Relaxed structures: Fm-3m Co2FeAl(100) on P4/nmm LiOH(001)

4 cells of Co2FeAl(100) on 5 of LiOH(001), with [01-1] along [120]; the film is strained by −1.8% and −1.8% in the plane and +2.0% along its normal. The learned potential PET-MAD placed the film on the substrate, for up to three pairs of terminations. DFT then relaxed up to 6 Å on each side of the interface, with the rest of the substrate held and the rest of the film rigid, and the same atoms of each slab alone.

The interface (20 Al, 40 Co, 20 Fe, 50 H, 50 Li and 50 O atoms), relaxed in r2SCAN+rVV10:
230
Lattice="3.5046 7.0091 0 -7.0091 3.5046 0 0 0 48" pbc="T T F"
H -0.001 1.744 7.012
H -3.505 5.248 7.012
H -0.001 5.248 7.012
H -3.505 8.753 7.012
H 0 8.753 7.012
O 0.003 1.748 7.968
O -3.501 5.253 7.968
O 0.003 5.253 7.968
O -3.501 8.757 7.968
O 0.003 8.757 7.968
Li -1.751 1.75 8.808
Li -3.503 3.501 8.809
Li 0.002 3.501 8.809
Li -5.255 5.254 8.808
Li -1.751 5.254 8.808
Li 1.754 5.254 8.808
Li -3.503 7.006 8.809
Li 0.002 7.006 8.809
Li -1.751 8.759 8.808
Li -3.503 10.51 8.809
O -5.253 3.502 9.652
O -1.749 3.502 9.652
O -5.253 7.006 9.652
O -1.749 7.006 9.652
O 1.756 7.006 9.652
H -5.268 3.493 10.611
H -1.763 3.493 10.611
H 1.741 3.493 10.611
H -1.763 6.997 10.611
H 1.742 6.997 10.611
H -0.009 1.746 11.088
H -3.513 5.251 11.088
H -0.009 5.251 11.088
H -3.513 8.755 11.088
H -0.009 8.755 11.088
O -3.505 1.752 12.048
O 0 1.752 12.048
O -3.505 5.257 12.048
O 0 5.257 12.048
O -3.505 8.761 12.048
Li 0 0 12.89
Li -1.752 1.752 12.89
Li -3.505 3.505 12.89
Li 0 3.505 12.89
Li -5.257 5.257 12.89
Li -1.752 5.257 12.89
Li 1.752 5.257 12.89
Li -3.505 7.009 12.89
Li 0 7.009 12.89
Li -1.752 8.761 12.89
O -5.257 3.505 13.732
O -1.752 3.505 13.732
O 1.752 3.505 13.732
O -1.752 7.009 13.732
O 1.752 7.009 13.732
H -5.257 3.505 14.696
H -1.752 3.505 14.696
H 1.752 3.505 14.696
H -1.752 7.009 14.696
H 1.752 7.009 14.696
H -3.505 1.752 15.171
H 0 1.752 15.171
H -3.505 5.257 15.171
H 0 5.257 15.171
H -3.505 8.761 15.171
O -3.505 1.752 16.134
O 0 1.752 16.134
O -3.505 5.257 16.134
O 0 5.257 16.134
O -3.505 8.761 16.134
Li 0 0 16.977
Li -1.752 1.752 16.977
Li -3.505 3.505 16.977
Li 0 3.505 16.977
Li -5.257 5.257 16.977
Li -1.752 5.257 16.977
Li 1.752 5.257 16.977
Li -3.505 7.009 16.977
Li 0 7.009 16.977
Li -1.752 8.761 16.977
O -5.257 3.505 17.819
O -1.752 3.505 17.819
O 1.752 3.505 17.819
O -1.752 7.009 17.819
O 1.752 7.009 17.819
H -5.257 3.505 18.783
H -1.752 3.505 18.783
H 1.752 3.505 18.783
H -1.752 7.009 18.783
H 1.752 7.009 18.783
H -3.505 1.752 19.257
H 0 1.752 19.257
H -3.505 5.257 19.257
H 0 5.257 19.257
H -3.505 8.761 19.257
O -3.505 1.752 20.221
O 0 1.752 20.221
O -3.505 5.257 20.221
O 0 5.257 20.221
O -3.505 8.761 20.221
Li 0 0 21.063
Li -1.752 1.752 21.063
Li -3.505 3.505 21.063
Li 0 3.505 21.063
Li -5.257 5.257 21.063
Li -1.752 5.257 21.063
Li 1.752 5.257 21.063
Li -3.505 7.009 21.063
Li 0 7.009 21.063
Li -1.752 8.761 21.063
O -5.257 3.505 21.905
O -1.752 3.505 21.905
O 1.752 3.505 21.905
O -1.752 7.009 21.905
O 1.752 7.009 21.905
H -5.218 3.402 22.86
H -1.752 3.504 22.866
H 1.714 3.608 22.86
H -1.86 6.959 22.859
H 1.858 7.06 22.859
H 0.376 1.542 23.427
H -3.894 5.467 23.424
H 0.15 5.694 23.439
H -0.165 8.328 23.44
H -3.513 8.769 23.37
O 0.111 1.654 24.344
O -3.63 5.357 24.342
O -3.513 8.765 24.329
O 0.064 5.405 24.352
O -0.08 8.618 24.353
Li -3.537 3.488 24.895
Li 0.019 3.524 24.894
Li -1.738 1.705 24.959
Li -1.782 5.306 24.957
Li 1.784 5.356 25.195
Li -3.602 7.065 25.216
Li -1.801 8.667 25.195
Li -3.424 10.463 25.223
Li -5.263 5.259 25.503
O -1.759 3.506 25.594
Li -0.009 7.011 25.557
O -5.218 3.401 26.067
O 1.7 3.612 26.063
O -1.862 7.003 26.137
O 1.842 7.019 26.139
H -1.761 3.508 26.574
H -4.627 3.033 26.767
H 1.107 3.976 26.764
H -2.248 6.442 26.854
H 2.225 7.575 26.862
Co -6.033 3.647 28.183
Co -4.489 6.887 28.181
Co -2.635 1.889 28.298
Co -0.069 2.602 28.311
Co -3.454 4.416 28.312
Co -0.894 5.128 28.297
Co 1.615 6.099 28.259
Co -1.651 7.915 28.261
Fe -0.891 0.842 29.732
Fe -2.635 6.174 29.738
Al -3.516 8.767 29.652
Fe -4.404 2.623 29.773
Fe 0.874 4.393 29.778
Al -5.266 5.263 29.816
Al -0.013 7.013 29.764
Al -1.763 3.508 29.853
Co -2.64 1.747 31.22
Co -0.009 2.622 31.236
Co -6.158 3.495 31.199
Co -3.518 4.394 31.236
Co -0.888 5.27 31.222
Co 1.751 6.125 31.197
Co -4.378 7.028 31.2
Co -1.775 7.902 31.199
Al -0.888 0.873 32.668
Al -4.395 2.634 32.665
Fe -1.764 3.508 32.666
Al 0.867 4.384 32.665
Fe -5.268 5.261 32.658
Al -2.64 6.144 32.668
Fe -0.012 7.013 32.656
Fe -3.516 8.766 32.655
Co -2.64 1.756 34.097
Co -0.012 2.633 34.097
Co -6.145 3.509 34.097
Co -3.516 4.385 34.097
Co -0.888 5.261 34.097
Co 1.741 6.137 34.097
Co -4.392 7.013 34.097
Co -1.764 7.889 34.097
Fe -0.888 0.88 35.537
Fe -4.392 2.633 35.537
Al -1.764 3.509 35.537
Fe 0.865 4.385 35.537
Al -5.268 5.261 35.537
Fe -2.64 6.137 35.537
Al -0.012 7.013 35.537
Al -3.516 8.766 35.537
Co -2.64 1.756 36.976
Co -0.012 2.633 36.976
Co -6.145 3.509 36.976
Co -3.516 4.385 36.976
Co -0.888 5.261 36.976
Co 1.741 6.137 36.976
Co -4.392 7.013 36.976
Co -1.764 7.889 36.976
Al -0.888 0.88 38.415
Al -4.392 2.633 38.415
Fe -1.764 3.509 38.415
Al 0.865 4.385 38.415
Fe -5.268 5.261 38.415
Al -2.64 6.137 38.415
Fe -0.012 7.013 38.415
Fe -3.516 8.766 38.415
Co -2.64 1.756 39.854
Co -0.012 2.633 39.854
Co -6.145 3.509 39.854
Co -3.516 4.385 39.854
Co -0.888 5.261 39.854
Co 1.741 6.137 39.854
Co -4.392 7.013 39.854
Co -1.764 7.889 39.854
Fe -0.888 0.88 41.293
Fe -4.392 2.633 41.293
Al -1.764 3.509 41.293
Fe 0.865 4.385 41.293
Al -5.268 5.261 41.293
Fe -2.64 6.137 41.293
Al -0.012 7.013 41.293
Al -3.516 8.766 41.293

The strained slab of Fm-3m Co2FeAl(100) alone (20 Al, 40 Co and 20 Fe atoms), relaxed in r2SCAN+rVV10:
80
Lattice="3.5046 7.0091 0 -7.0091 3.5046 0 0 0 26.88" pbc="T T F"
Co -2.651 1.759 6.848
Co -0.022 2.635 6.848
Co -6.155 3.511 6.848
Co -3.527 4.388 6.848
Co -0.898 5.264 6.848
Co 1.73 6.14 6.848
Co -4.403 7.016 6.848
Co -1.775 7.892 6.848
Fe -0.898 0.883 8.421
Fe -4.403 2.635 8.421
Al -1.775 3.511 8.368
Fe 0.854 4.388 8.421
Al -5.279 5.264 8.368
Fe -2.651 6.14 8.421
Al -0.022 7.016 8.368
Al -3.527 8.768 8.368
Co -2.651 1.759 9.833
Co -0.022 2.635 9.833
Co -6.156 3.512 9.833
Co -3.527 4.388 9.833
Co -0.899 5.264 9.833
Co 1.73 6.14 9.833
Co -4.403 7.016 9.833
Co -1.774 7.892 9.833
Al -0.898 0.883 11.3
Al -4.403 2.635 11.3
Fe -1.775 3.511 11.285
Al 0.854 4.388 11.3
Fe -5.279 5.264 11.285
Al -2.651 6.14 11.3
Fe -0.022 7.016 11.285
Fe -3.527 8.768 11.285
Co -2.651 1.759 12.72
Co -0.022 2.635 12.72
Co -6.155 3.512 12.72
Co -3.527 4.388 12.72
Co -0.898 5.264 12.72
Co 1.73 6.14 12.72
Co -4.403 7.016 12.72
Co -1.775 7.892 12.72
Fe -0.898 0.883 14.16
Fe -4.403 2.635 14.16
Al -1.775 3.512 14.16
Fe 0.854 4.388 14.16
Al -5.279 5.264 14.16
Fe -2.651 6.14 14.16
Al -0.022 7.016 14.16
Al -3.527 8.768 14.16
Co -2.651 1.759 15.599
Co -0.022 2.635 15.599
Co -6.155 3.512 15.599
Co -3.527 4.388 15.599
Co -0.898 5.264 15.599
Co 1.73 6.14 15.599
Co -4.403 7.016 15.599
Co -1.775 7.892 15.599
Al -0.898 0.883 17.038
Al -4.403 2.635 17.038
Fe -1.775 3.512 17.038
Al 0.854 4.388 17.038
Fe -5.279 5.264 17.038
Al -2.651 6.14 17.038
Fe -0.022 7.016 17.038
Fe -3.527 8.768 17.038
Co -2.651 1.759 18.477
Co -0.022 2.635 18.477
Co -6.155 3.512 18.477
Co -3.527 4.388 18.477
Co -0.898 5.264 18.477
Co 1.73 6.14 18.477
Co -4.403 7.016 18.477
Co -1.775 7.892 18.477
Fe -0.898 0.883 19.916
Fe -4.403 2.635 19.916
Al -1.775 3.512 19.916
Fe 0.854 4.388 19.916
Al -5.279 5.264 19.916
Fe -2.651 6.14 19.916
Al -0.022 7.016 19.916
Al -3.527 8.768 19.916

The strained slab of Fm-3m Co2FeAl(100) alone (20 Al, 40 Co and 20 Fe atoms), relaxed in r2SCAN+rVV10:
80
Lattice="3.5046 7.0091 0 -7.0091 3.5046 0 0 0 26.88" pbc="T T F"
Al -1.358 4.296 6.913
Al -4.863 6.048 6.913
Al 0.394 7.801 6.913
Al -3.111 9.553 6.913
Fe -0.482 1.668 7.018
Fe -3.987 3.42 7.018
Fe 1.27 5.173 7.018
Fe -2.234 6.925 7.018
Co -2.235 2.544 8.344
Co 0.394 3.421 8.344
Co -5.739 4.296 8.344
Co -3.111 5.173 8.344
Co -0.482 6.048 8.344
Co 2.146 6.925 8.344
Co -3.987 7.801 8.344
Co -1.358 8.677 8.344
Fe -1.358 4.296 9.847
Fe -4.863 6.049 9.847
Fe 0.394 7.801 9.847
Fe -3.111 9.553 9.847
Al -0.482 1.668 9.852
Al -3.987 3.42 9.852
Al 1.27 5.173 9.852
Al -2.234 6.925 9.852
Co -2.235 2.544 11.267
Co 0.394 3.42 11.268
Co -5.739 4.296 11.267
Co -3.111 5.173 11.268
Co -0.482 6.049 11.267
Co 2.146 6.925 11.268
Co -3.987 7.801 11.267
Co -1.358 8.677 11.268
Fe -0.482 1.668 12.72
Fe -3.987 3.42 12.72
Al -1.358 4.296 12.72
Fe 1.27 5.173 12.72
Al -4.863 6.049 12.72
Fe -2.235 6.925 12.72
Al 0.394 7.801 12.72
Al -3.111 9.553 12.72
Co -2.235 2.544 14.16
Co 0.394 3.42 14.16
Co -5.739 4.296 14.16
Co -3.111 5.173 14.16
Co -0.482 6.049 14.16
Co 2.146 6.925 14.16
Co -3.987 7.801 14.16
Co -1.358 8.677 14.16
Al -0.482 1.668 15.599
Al -3.987 3.42 15.599
Fe -1.358 4.296 15.599
Al 1.27 5.173 15.599
Fe -4.863 6.049 15.599
Al -2.235 6.925 15.599
Fe 0.394 7.801 15.599
Fe -3.111 9.553 15.599
Co -2.235 2.544 17.038
Co 0.394 3.42 17.038
Co -5.739 4.296 17.038
Co -3.111 5.173 17.038
Co -0.482 6.049 17.038
Co 2.146 6.925 17.038
Co -3.987 7.801 17.038
Co -1.358 8.677 17.038
Fe -0.482 1.668 18.477
Fe -3.987 3.42 18.477
Al -1.358 4.296 18.477
Fe 1.27 5.173 18.477
Al -4.863 6.049 18.477
Fe -2.235 6.925 18.477
Al 0.394 7.801 18.477
Al -3.111 9.553 18.477
Co -2.235 2.544 19.916
Co 0.394 3.42 19.916
Co -5.739 4.296 19.916
Co -3.111 5.173 19.916
Co -0.482 6.049 19.916
Co 2.146 6.925 19.916
Co -3.987 7.801 19.916
Co -1.358 8.677 19.916
